Relaxed structures: Pnma Ni2Si(001) on I4/mmm Ca4Bi2O(001)

4 cells of Ni2Si(001) on 3 of Ca4Bi2O(001), with [100] along [010]; the film is strained by −3.9% and −4.2% in the plane and +4.0% along its normal. The learned potential PET-MAD placed the film on the substrate, for up to three pairs of terminations. DFT then relaxed up to 6 Å on each side of the interface, with the rest of the substrate held and the rest of the film rigid, and the same atoms of each slab alone.

The interface (18 Bi, 36 Ca, 64 Ni, 9 O and 32 Si atoms), relaxed in r2SCAN+rVV10:
159
Lattice="4.7218 0 0 0 14.1655 0 0 0 51.2" pbc="T T F"
Ca 4.719 0 6.854
Ca 4.719 4.722 6.854
Ca 4.719 9.444 6.854
Bi 2.355 2.361 6.997
Bi 2.355 7.083 6.997
Bi 2.355 11.805 6.997
O 4.721 4.72 9.315
O 4.721 9.442 9.315
O 4.721 14.164 9.315
Ca 2.358 -0.001 9.379
Ca 0 2.36 9.38
Ca 2.358 4.721 9.379
Ca 0 7.082 9.38
Ca 2.358 9.443 9.379
Ca 0 11.803 9.38
Bi 2.361 2.361 11.698
Bi 2.361 7.083 11.698
Bi 2.361 11.805 11.698
Ca 0 0 12.069
Ca 0 4.722 12.069
Ca 0 9.444 12.069
Ca 2.361 2.361 14.927
Ca 2.361 7.083 14.927
Ca 2.361 11.805 14.927
Bi 0 0 15.299
Bi 0 4.722 15.299
Bi 0 9.444 15.299
Ca 2.361 0 17.615
Ca 0 2.361 17.615
O 2.361 2.361 17.615
Ca 2.361 4.722 17.615
Ca 0 7.083 17.615
O 2.361 7.083 17.615
Ca 2.361 9.444 17.615
Ca 0 11.805 17.615
O 2.361 11.805 17.615
Bi 0 0 19.931
Bi 0 4.722 19.931
Bi 0 9.444 19.931
Ca 2.361 2.361 20.303
Ca 2.361 7.083 20.303
Ca 2.361 11.805 20.303
Ca 0 0 23.16
Ca 0 4.722 23.16
Ca 0 9.444 23.16
Bi 2.361 2.361 23.532
Bi 2.361 7.083 23.532
Bi 2.361 11.805 23.532
O 0.002 4.725 25.532
Ca 2.364 4.726 25.719
O 4.717 9.476 25.667
O 4.715 14.145 25.671
Ca 2.354 0.016 25.82
Ca 4.72 2.382 25.773
Ca 0 7.07 25.769
Ca 2.356 9.438 25.811
Ca 4.707 11.81 25.843
Bi 2.363 2.43 28.003
Bi 2.368 7.036 27.987
Bi 2.28 11.824 28.379
Ca 0.066 4.737 28.772
Ca 4.721 0.163 28.867
Ca 0.009 9.296 28.86
Ni 2.222 3.021 30.535
Ni 2.216 6.542 30.533
Ni 2.287 10.155 30.559
Ni 2.292 13.561 30.552
Si 3.293 1.235 31.306
Si 3.277 4.783 31.349
Si 3.287 8.322 31.319
Si 3.473 11.859 31.286
Ni 0.887 1.218 31.608
Ni 0.882 8.341 31.615
Ni 0.856 4.781 31.657
Ni 0.95 11.862 31.662
Ni 4.076 2.993 32.48
Ni 4.076 6.567 32.487
Ni 4.101 10.086 32.494
Ni 4.102 13.64 32.486
Si 1.609 3.007 32.858
Si 1.611 6.555 32.859
Si 1.626 10.074 32.879
Si 1.626 13.653 32.875
Ni 2.801 11.865 33.629
Ni 2.808 1.246 33.675
Ni 2.797 4.78 33.681
Ni 2.807 8.316 33.683
Ni 0.444 1.242 34.142
Ni 0.444 8.322 34.147
Ni 0.433 4.782 34.16
Ni 0.44 11.865 34.167
Si 3.981 3.01 34.891
Si 3.982 6.553 34.895
Si 3.979 10.095 34.883
Si 3.978 13.636 34.878
Ni 1.733 3.01 35.279
Ni 1.734 6.555 35.28
Ni 1.737 10.093 35.278
Ni 1.736 13.639 35.277
Ni 3.35 1.237 36.167
Ni 3.348 4.781 36.169
Ni 3.35 8.327 36.17
Ni 3.347 11.866 36.157
Si 1.092 1.242 36.541
Si 1.092 4.783 36.541
Si 1.092 8.325 36.541
Si 1.092 11.866 36.541
Ni 4.647 3.009 37.29
Ni 4.647 6.551 37.29
Ni 4.647 10.092 37.29
Ni 4.647 13.633 37.29
Ni 2.285 3.01 37.802
Ni 2.285 6.552 37.802
Ni 2.285 10.093 37.802
Ni 2.285 13.635 37.802
Si 3.451 1.243 38.552
Si 3.451 4.784 38.552
Si 3.451 8.326 38.552
Si 3.451 11.867 38.552
Ni 0.983 1.231 38.921
Ni 0.983 4.772 38.921
Ni 0.983 8.314 38.921
Ni 0.983 11.855 38.921
Ni 4.146 3.009 39.803
Ni 4.146 6.55 39.803
Ni 4.146 10.091 39.803
Ni 4.146 13.633 39.803
Si 1.69 3.005 40.17
Si 1.69 6.547 40.17
Si 1.69 10.088 40.17
Si 1.69 13.629 40.17
Ni 2.858 1.236 40.927
Ni 2.858 4.778 40.927
Ni 2.858 8.319 40.927
Ni 2.858 11.861 40.927
Ni 0.501 1.235 41.384
Ni 0.501 4.776 41.384
Ni 0.501 8.318 41.384
Ni 0.501 11.859 41.384
Si 4.051 3.007 42.185
Si 4.051 6.548 42.185
Si 4.051 10.09 42.185
Si 4.051 13.631 42.185
Ni 1.802 3.006 42.557
Ni 1.802 6.548 42.557
Ni 1.802 10.089 42.557
Ni 1.802 13.63 42.557
Ni 3.319 1.236 43.417
Ni 3.319 4.777 43.417
Ni 3.319 8.319 43.417
Ni 3.319 11.86 43.417
Si 1.069 1.236 43.786
Si 1.069 4.778 43.786
Si 1.069 8.319 43.786
Si 1.069 11.861 43.786
Ni 4.633 3.007 44.401
Ni 4.633 6.549 44.401
Ni 4.633 10.09 44.401
Ni 4.633 13.631 44.401

The strained slab of Pnma Ni2Si(001) alone (64 Ni and 32 Si atoms), relaxed in r2SCAN+rVV10:
96
Lattice="4.7218 0 0 0 14.1655 0 0 0 26.88" pbc="T T F"
Ni 2.183 3.022 6.548
Ni 2.183 6.564 6.548
Ni 2.183 10.105 6.548
Ni 2.183 13.646 6.548
Si 3.393 1.252 7.081
Si 3.393 4.793 7.081
Si 3.393 8.334 7.081
Si 3.393 11.876 7.081
Ni 0.887 1.252 7.526
Ni 0.887 4.793 7.526
Ni 0.887 8.334 7.526
Ni 0.887 11.876 7.526
Ni 4.08 3.022 8.377
Ni 4.08 6.564 8.377
Ni 4.08 10.105 8.378
Ni 4.08 13.646 8.378
Si 1.599 3.022 8.765
Si 1.599 6.564 8.765
Si 1.599 10.105 8.765
Si 1.599 13.646 8.765
Ni 2.789 1.252 9.545
Ni 2.789 4.793 9.545
Ni 2.789 8.334 9.545
Ni 2.789 11.876 9.545
Ni 0.418 1.252 10.026
Ni 0.418 4.793 10.026
Ni 0.418 8.334 10.026
Ni 0.418 11.876 10.026
Si 3.947 3.022 10.774
Si 3.947 6.563 10.774
Si 3.947 10.105 10.774
Si 3.947 13.646 10.774
Ni 1.693 3.023 11.162
Ni 1.693 6.564 11.162
Ni 1.693 10.105 11.163
Ni 1.693 13.647 11.162
Ni 3.288 1.251 12.046
Ni 3.288 4.792 12.046
Ni 3.288 8.334 12.046
Ni 3.288 11.875 12.046
Si 1.032 1.252 12.433
Si 1.032 4.793 12.433
Si 1.032 8.335 12.433
Si 1.032 11.876 12.433
Ni 4.587 3.019 13.181
Ni 4.587 6.561 13.181
Ni 4.587 10.102 13.181
Ni 4.587 13.643 13.181
Ni 2.225 3.021 13.694
Ni 2.225 6.562 13.694
Ni 2.225 10.103 13.694
Ni 2.225 13.645 13.694
Si 3.391 1.253 14.443
Si 3.391 4.794 14.443
Si 3.391 8.336 14.443
Si 3.391 11.877 14.443
Ni 0.923 1.241 14.812
Ni 0.923 4.783 14.812
Ni 0.923 8.324 14.812
Ni 0.923 11.865 14.812
Ni 4.086 3.019 15.695
Ni 4.086 6.56 15.695
Ni 4.086 10.101 15.695
Ni 4.086 13.643 15.695
Si 1.63 3.015 16.061
Si 1.63 6.557 16.061
Si 1.63 10.098 16.061
Si 1.63 13.639 16.061
Ni 2.798 1.247 16.819
Ni 2.798 4.788 16.819
Ni 2.798 8.329 16.819
Ni 2.798 11.871 16.819
Ni 0.441 1.245 17.276
Ni 0.441 4.787 17.276
Ni 0.441 8.328 17.276
Ni 0.441 11.869 17.276
Si 3.99 3.017 18.077
Si 3.99 6.558 18.077
Si 3.99 10.1 18.077
Si 3.99 13.641 18.077
Ni 1.741 3.016 18.449
Ni 1.741 6.558 18.449
Ni 1.741 10.099 18.449
Ni 1.741 13.64 18.449
Ni 3.258 1.246 19.308
Ni 3.258 4.787 19.308
Ni 3.258 8.329 19.308
Ni 3.258 11.87 19.308
Si 1.009 1.246 19.678
Si 1.009 4.788 19.678
Si 1.009 8.329 19.678
Si 1.009 11.871 19.678
Ni 4.573 3.017 20.293
Ni 4.573 6.559 20.293
Ni 4.573 10.1 20.293
Ni 4.573 13.642 20.293

The interface (18 Bi, 36 Ca, 64 Ni, 9 O and 32 Si atoms), relaxed in r2SCAN+rVV10:
159
Lattice="4.7218 0 0 0 14.1655 0 0 0 50.4" pbc="T T F"
Ca 4.719 0 6.578
Ca 4.719 4.722 6.578
Ca 4.719 9.444 6.578
Bi 2.355 2.361 6.721
Bi 2.355 7.083 6.721
Bi 2.355 11.805 6.721
O 4.721 4.72 9.039
O 4.721 9.442 9.039
O 4.721 14.164 9.039
Ca 2.358 -0.001 9.103
Ca 0 2.36 9.104
Ca 2.358 4.721 9.103
Ca 0 7.082 9.104
Ca 2.358 9.443 9.103
Ca 0 11.803 9.104
Bi 2.361 2.361 11.422
Bi 2.361 7.083 11.422
Bi 2.361 11.805 11.422
Ca 0 0 11.793
Ca 0 4.722 11.793
Ca 0 9.444 11.793
Ca 2.361 2.361 14.651
Ca 2.361 7.083 14.651
Ca 2.361 11.805 14.651
Bi 0 0 15.023
Bi 0 4.722 15.023
Bi 0 9.444 15.023
Ca 2.361 0 17.339
Ca 0 2.361 17.339
O 2.361 2.361 17.339
Ca 2.361 4.722 17.339
Ca 0 7.083 17.339
O 2.361 7.083 17.339
Ca 2.361 9.444 17.339
Ca 0 11.805 17.339
O 2.361 11.805 17.339
Bi 0 0 19.655
Bi 0 4.722 19.655
Bi 0 9.444 19.655
Ca 2.361 2.361 20.026
Ca 2.361 7.083 20.026
Ca 2.361 11.805 20.026
Ca 0 0 22.884
Ca 0 4.722 22.884
Ca 0 9.444 22.884
Bi 2.361 2.361 23.256
Bi 2.361 7.083 23.256
Bi 2.361 11.805 23.256
O 4.707 9.445 25.243
Ca 4.714 7.129 25.48
Ca 2.348 9.445 25.452
Ca 4.714 11.764 25.477
Ca 2.356 0.006 25.585
O 4.717 -0.001 25.597
Ca 2.357 4.719 25.586
O 4.717 4.725 25.609
Ca 0.004 2.36 25.684
Bi 2.325 7.194 27.724
Bi 2.323 11.699 27.72
Bi 2.392 2.365 28.141
Ca 4.688 5.012 28.237
Ca 4.684 13.872 28.252
Ca 4.677 9.45 28.429
Ni 2.746 7.641 30.316
Ni 2.747 11.277 30.314
Ni 2.726 0.762 30.391
Ni 2.725 3.989 30.39
Si 0.49 7.624 30.774
Si 0.489 11.293 30.773
Si 0.532 0.702 30.891
Si 0.531 4.053 30.891
Ni 4.038 9.459 31.445
Ni 4.013 5.848 31.478
Ni 4.014 13.07 31.478
Ni 4.026 2.377 31.667
Ni 1.663 9.46 31.782
Ni 1.653 13.026 31.85
Ni 1.653 5.891 31.853
Ni 1.658 2.376 32.118
Si 2.898 7.69 32.633
Si 2.898 11.228 32.632
Si 2.882 0.577 32.755
Si 2.882 4.176 32.755
Ni 0.465 7.691 33.127
Ni 0.466 11.228 33.126
Ni 0.425 0.573 33.22
Ni 0.425 4.179 33.22
Ni 3.549 9.459 33.947
Ni 3.543 5.958 33.999
Ni 3.543 12.96 33.999
Ni 3.512 2.376 34.066
Si 1.072 5.945 34.429
Si 1.064 9.46 34.398
Si 1.073 12.974 34.429
Si 1.04 2.377 34.462
Ni 2.246 0.58 35.143
Ni 2.246 4.174 35.143
Ni 2.265 7.714 35.118
Ni 2.265 11.205 35.118
Ni 4.617 7.697 35.647
Ni 4.617 11.224 35.647
Ni 4.601 0.6 35.682
Ni 4.601 4.154 35.682
Si 3.428 2.373 36.416
Si 3.428 5.915 36.416
Si 3.428 9.456 36.416
Si 3.428 12.997 36.416
Ni 1.174 2.385 36.786
Ni 1.174 5.926 36.786
Ni 1.174 9.467 36.786
Ni 1.174 13.009 36.786
Ni 2.747 0.614 37.674
Ni 2.747 4.156 37.674
Ni 2.747 7.697 37.674
Ni 2.747 11.238 37.674
Si 0.494 0.626 38.044
Si 0.494 4.168 38.044
Si 0.494 7.709 38.044
Si 0.494 11.251 38.044
Ni 4.049 2.394 38.793
Ni 4.049 5.935 38.793
Ni 4.049 9.476 38.793
Ni 4.049 13.018 38.793
Ni 1.693 2.394 39.273
Ni 1.693 5.935 39.273
Ni 1.693 9.476 39.273
Ni 1.693 13.018 39.273
Si 2.845 0.623 40.064
Si 2.845 4.164 40.064
Si 2.845 7.706 40.064
Si 2.845 11.247 40.064
Ni 0.392 0.624 40.384
Ni 0.392 4.165 40.384
Ni 0.392 7.706 40.384
Ni 0.392 11.248 40.384
Ni 3.555 2.394 41.292
Ni 3.555 5.935 41.292
Ni 3.555 9.476 41.292
Ni 3.555 13.018 41.292
Si 1.155 2.394 41.628
Si 1.155 5.936 41.628
Si 1.155 9.477 41.628
Si 1.155 13.018 41.628
Ni 2.327 0.624 42.575
Ni 2.327 4.165 42.575
Ni 2.327 7.706 42.575
Ni 2.327 11.248 42.575
Ni 4.672 0.624 42.832
Ni 4.672 4.165 42.832
Ni 4.672 7.706 42.832
Ni 4.672 11.248 42.832
Si 3.512 2.394 43.686
Si 3.512 5.936 43.686
Si 3.512 9.477 43.686
Si 3.512 13.018 43.686
Ni 1.215 2.395 43.884
Ni 1.215 5.936 43.884
Ni 1.215 9.477 43.884
Ni 1.215 13.019 43.884

The strained slab of Pnma Ni2Si(001) alone (64 Ni and 32 Si atoms), relaxed in r2SCAN+rVV10:
96
Lattice="4.7218 0 0 0 14.1655 0 0 0 26.88" pbc="T T F"
Ni 2.731 0.609 6.729
Ni 2.731 4.149 6.729
Ni 2.731 7.692 6.729
Ni 2.731 11.232 6.729
Si 0.445 0.608 6.933
Si 0.445 4.149 6.933
Si 0.445 7.691 6.933
Si 0.445 11.232 6.933
Ni 3.994 2.379 7.78
Ni 3.993 5.92 7.78
Ni 3.994 9.462 7.78
Ni 3.994 13.003 7.78
Ni 1.617 2.379 8.03
Ni 1.615 5.92 8.026
Ni 1.617 9.461 8.03
Ni 1.616 13.003 8.027
Si 2.829 0.608 8.991
Si 2.829 4.15 8.99
Si 2.829 7.69 8.99
Si 2.829 11.233 8.991
Ni 0.429 0.608 9.341
Ni 0.429 4.15 9.341
Ni 0.429 7.69 9.341
Ni 0.429 11.232 9.341
Ni 3.561 2.379 10.247
Ni 3.562 5.92 10.248
Ni 3.561 9.461 10.247
Ni 3.561 13.003 10.248
Si 1.087 2.379 10.603
Si 1.088 5.92 10.604
Si 1.087 9.461 10.603
Si 1.088 13.003 10.604
Ni 2.258 0.608 11.354
Ni 2.258 4.149 11.354
Ni 2.258 7.691 11.354
Ni 2.258 11.232 11.354
Ni 4.623 0.608 11.867
Ni 4.623 4.149 11.867
Ni 4.623 7.691 11.867
Ni 4.623 11.232 11.867
Si 3.441 2.374 12.628
Si 3.441 5.916 12.628
Si 3.441 9.457 12.628
Si 3.441 12.998 12.628
Ni 1.188 2.386 12.998
Ni 1.188 5.927 12.998
Ni 1.188 9.469 12.998
Ni 1.188 13.01 12.998
Ni 2.76 0.616 13.886
Ni 2.76 4.157 13.886
Ni 2.76 7.698 13.886
Ni 2.76 11.24 13.886
Si 0.507 0.628 14.257
Si 0.507 4.169 14.257
Si 0.507 7.71 14.257
Si 0.507 11.252 14.257
Ni 4.062 2.395 15.005
Ni 4.062 5.936 15.005
Ni 4.062 9.478 15.005
Ni 4.062 13.019 15.005
Ni 1.706 2.395 15.485
Ni 1.706 5.936 15.485
Ni 1.706 9.478 15.485
Ni 1.706 13.019 15.485
Si 2.858 0.624 16.276
Si 2.858 4.166 16.276
Si 2.858 7.707 16.276
Si 2.858 11.248 16.276
Ni 0.406 0.625 16.596
Ni 0.406 4.166 16.596
Ni 0.406 7.708 16.596
Ni 0.406 11.249 16.596
Ni 3.568 2.395 17.504
Ni 3.568 5.936 17.504
Ni 3.568 9.478 17.504
Ni 3.568 13.019 17.504
Si 1.169 2.396 17.84
Si 1.169 5.937 17.84
Si 1.169 9.478 17.84
Si 1.169 13.02 17.84
Ni 2.341 0.625 18.787
Ni 2.341 4.166 18.787
Ni 2.341 7.708 18.787
Ni 2.341 11.249 18.787
Ni 4.686 0.625 19.044
Ni 4.686 4.166 19.044
Ni 4.686 7.708 19.044
Ni 4.686 11.249 19.044
Si 3.525 2.396 19.898
Si 3.525 5.937 19.898
Si 3.525 9.478 19.898
Si 3.525 13.02 19.898
Ni 1.228 2.396 20.097
Ni 1.228 5.937 20.097
Ni 1.228 9.479 20.097
Ni 1.228 13.02 20.097

The interface (18 Bi, 36 Ca, 64 Ni, 9 O and 32 Si atoms), relaxed in r2SCAN+rVV10:
159
Lattice="4.7218 0 0 0 14.1655 0 0 0 50.4" pbc="T T F"
Ca 4.719 0 6.589
Ca 4.719 4.722 6.589
Ca 4.719 9.444 6.589
Bi 2.355 2.361 6.733
Bi 2.355 7.083 6.733
Bi 2.355 11.805 6.733
Ca 2.358 -0.001 9.114
Ca 0 2.36 9.115
Ca 2.358 4.721 9.114
O 4.721 4.72 9.05
Ca 0 7.082 9.115
Ca 2.358 9.443 9.114
O 4.721 9.442 9.05
Ca 0 11.803 9.115
O 4.721 14.164 9.05
Bi 2.361 2.361 11.433
Bi 2.361 7.083 11.433
Bi 2.361 11.805 11.433
Ca 0 0 11.805
Ca 0 4.722 11.805
Ca 0 9.444 11.805
Ca 2.361 2.361 14.663
Ca 2.361 7.083 14.663
Ca 2.361 11.805 14.663
Bi 0 0 15.034
Bi 0 4.722 15.034
Bi 0 9.444 15.034
Ca 2.361 0 17.35
Ca 0 2.361 17.35
O 2.361 2.361 17.35
Ca 2.361 4.722 17.35
Ca 0 7.083 17.35
O 2.361 7.083 17.35
Ca 2.361 9.444 17.35
Ca 0 11.805 17.35
O 2.361 11.805 17.35
Bi 0 0 19.666
Bi 0 4.722 19.666
Bi 0 9.444 19.666
Ca 2.361 2.361 20.038
Ca 2.361 7.083 20.038
Ca 2.361 11.805 20.038
Ca 0 0 22.896
Ca 0 4.722 22.896
Ca 0 9.444 22.896
Bi 2.361 2.361 23.267
Bi 2.361 7.083 23.267
Bi 2.361 11.805 23.267
O 0.01 9.48 25.349
O 0.009 14.141 25.347
Ca 0.018 11.81 25.449
Ca 2.37 9.463 25.501
Ca 2.369 14.156 25.5
Ca 0.014 2.316 25.563
Ca 2.349 4.728 25.577
O 4.715 4.724 25.598
Ca 0.015 7.137 25.57
Bi 2.399 11.818 27.797
Bi 2.412 2.206 27.883
Bi 2.416 7.257 27.883
Ca 4.561 4.722 28.185
Ca 4.692 9.631 28.292
Ca 4.691 14.008 28.297
Si 1.063 11.836 30.365
Ni 3.438 11.837 30.436
Si 1.243 1.41 30.477
Ni 3.563 1.413 30.522
Si 1.256 8.106 30.484
Ni 3.573 8.101 30.527
Si 1.428 4.763 30.569
Ni 3.696 4.764 30.804
Ni 0.37 9.983 31.37
Ni 0.369 13.695 31.363
Ni 0.419 3.047 31.692
Ni 0.421 6.475 31.699
Si 2.849 10.002 31.727
Si 2.849 13.676 31.724
Si 2.864 3.022 31.967
Si 2.864 6.5 31.974
Ni 1.726 11.841 32.541
Ni 1.708 1.191 32.742
Ni 1.707 8.329 32.754
Ni 1.736 4.759 32.879
Ni 4.082 11.843 32.959
Ni 4.067 1.2 33.106
Ni 4.066 8.32 33.114
Ni 4.097 4.76 33.316
Si 0.539 10.112 33.846
Si 0.541 13.575 33.841
Si 0.542 2.945 34.012
Si 0.542 6.574 34.017
Ni 2.827 10.105 34.249
Ni 2.827 13.584 34.247
Ni 2.812 2.955 34.35
Ni 2.811 6.565 34.352
Ni 1.227 1.163 35.211
Ni 1.211 4.759 35.25
Ni 1.226 8.358 35.214
Ni 1.226 11.845 35.151
Si 3.478 1.19 35.566
Si 3.445 4.76 35.608
Si 3.477 8.332 35.567
Si 3.482 11.844 35.551
Ni 4.648 2.991 36.324
Ni 4.648 6.532 36.324
Ni 4.648 10.074 36.324
Ni 4.648 13.615 36.324
Ni 2.287 2.99 36.835
Ni 2.287 6.531 36.835
Ni 2.287 10.072 36.835
Ni 2.287 13.614 36.835
Si 1.12 1.215 37.585
Si 1.12 4.757 37.585
Si 1.12 8.298 37.585
Si 1.12 11.839 37.585
Ni 3.588 1.227 37.955
Ni 3.588 4.768 37.955
Ni 3.588 8.309 37.955
Ni 3.588 11.851 37.955
Ni 0.416 2.991 38.831
Ni 0.416 6.532 38.831
Ni 0.416 10.074 38.831
Ni 0.416 13.615 38.831
Si 2.873 2.995 39.199
Si 2.873 6.537 39.199
Si 2.873 10.078 39.199
Si 2.873 13.62 39.199
Ni 1.698 1.224 39.963
Ni 1.698 4.765 39.963
Ni 1.698 8.306 39.963
Ni 1.698 11.848 39.963
Ni 4.06 1.223 40.436
Ni 4.06 4.764 40.436
Ni 4.06 8.306 40.436
Ni 4.06 11.847 40.436
Si 0.5 2.994 41.203
Si 0.5 6.536 41.203
Si 0.5 10.077 41.203
Si 0.5 13.618 41.203
Ni 2.762 2.994 41.534
Ni 2.762 6.536 41.534
Ni 2.762 10.077 41.534
Ni 2.762 13.618 41.534
Ni 1.157 1.224 42.447
Ni 1.157 4.765 42.447
Ni 1.157 8.307 42.447
Ni 1.157 11.848 42.447
Si 3.354 1.225 43.02
Si 3.354 4.766 43.02
Si 3.354 8.308 43.02
Si 3.354 11.849 43.02
Ni 4.596 2.995 43.459
Ni 4.596 6.536 43.459
Ni 4.596 10.078 43.459
Ni 4.596 13.619 43.459
Ni 2.182 2.996 43.875
Ni 2.182 6.538 43.875
Ni 2.182 10.079 43.875
Ni 2.182 13.62 43.875

The strained slab of Pnma Ni2Si(001) alone (64 Ni and 32 Si atoms), relaxed in r2SCAN+rVV10:
96
Lattice="4.7218 0 0 0 14.1655 0 0 0 26.88" pbc="T T F"
Si 1.334 1.227 6.649
Si 1.334 4.768 6.649
Si 1.334 8.309 6.649
Si 1.334 11.851 6.649
Ni 3.663 1.227 6.891
Ni 3.663 4.768 6.891
Ni 3.663 8.31 6.891
Ni 3.663 11.851 6.891
Ni 0.444 2.998 7.836
Ni 0.444 6.539 7.836
Ni 0.444 10.08 7.836
Ni 0.444 13.622 7.836
Si 2.875 2.997 8.053
Si 2.875 6.539 8.053
Si 2.875 10.08 8.053
Si 2.875 13.621 8.053
Ni 1.745 1.227 9.009
Ni 1.745 4.768 9.009
Ni 1.745 8.309 9.009
Ni 1.745 11.851 9.009
Ni 4.106 1.227 9.415
Ni 4.106 4.768 9.415
Ni 4.106 8.309 9.415
Ni 4.106 11.851 9.415
Si 0.57 2.997 10.211
Si 0.57 6.539 10.211
Si 0.57 10.08 10.211
Si 0.57 13.621 10.211
Ni 2.842 2.997 10.549
Ni 2.842 6.539 10.549
Ni 2.842 10.08 10.549
Ni 2.842 13.621 10.549
Ni 1.256 1.226 11.476
Ni 1.256 4.768 11.476
Ni 1.256 8.309 11.476
Ni 1.256 11.851 11.476
Si 3.499 1.227 11.833
Si 3.499 4.768 11.833
Si 3.499 8.309 11.833
Si 3.499 11.851 11.833
Ni 4.677 2.998 12.59
Ni 4.677 6.539 12.59
Ni 4.677 10.081 12.59
Ni 4.677 13.622 12.59
Ni 2.317 2.997 13.102
Ni 2.317 6.538 13.102
Ni 2.317 10.079 13.102
Ni 2.317 13.621 13.102
Si 1.149 1.222 13.852
Si 1.149 4.764 13.852
Si 1.149 8.305 13.852
Si 1.149 11.847 13.852
Ni 3.618 1.234 14.222
Ni 3.618 4.775 14.222
Ni 3.618 8.317 14.222
Ni 3.618 11.858 14.222
Ni 0.445 2.998 15.098
Ni 0.445 6.54 15.098
Ni 0.445 10.081 15.098
Ni 0.445 13.622 15.098
Si 2.903 3.003 15.466
Si 2.903 6.544 15.466
Si 2.903 10.085 15.466
Si 2.903 13.627 15.466
Ni 1.727 1.231 16.229
Ni 1.727 4.772 16.229
Ni 1.727 8.313 16.229
Ni 1.727 11.855 16.229
Ni 4.09 1.23 16.703
Ni 4.09 4.772 16.703
Ni 4.09 8.313 16.703
Ni 4.09 11.854 16.703
Si 0.53 3.001 17.47
Si 0.53 6.543 17.47
Si 0.53 10.084 17.47
Si 0.53 13.626 17.47
Ni 2.792 3.002 17.8
Ni 2.792 6.543 17.8
Ni 2.792 10.084 17.8
Ni 2.792 13.626 17.8
Ni 1.186 1.231 18.713
Ni 1.186 4.772 18.713
Ni 1.186 8.314 18.713
Ni 1.186 11.855 18.713
Si 3.384 1.232 19.287
Si 3.384 4.773 19.287
Si 3.384 8.315 19.287
Si 3.384 11.856 19.287
Ni 4.626 3.002 19.725
Ni 4.626 6.543 19.725
Ni 4.626 10.085 19.725
Ni 4.626 13.626 19.725
Ni 2.212 3.003 20.142
Ni 2.212 6.545 20.142
Ni 2.212 10.086 20.142
Ni 2.212 13.628 20.142
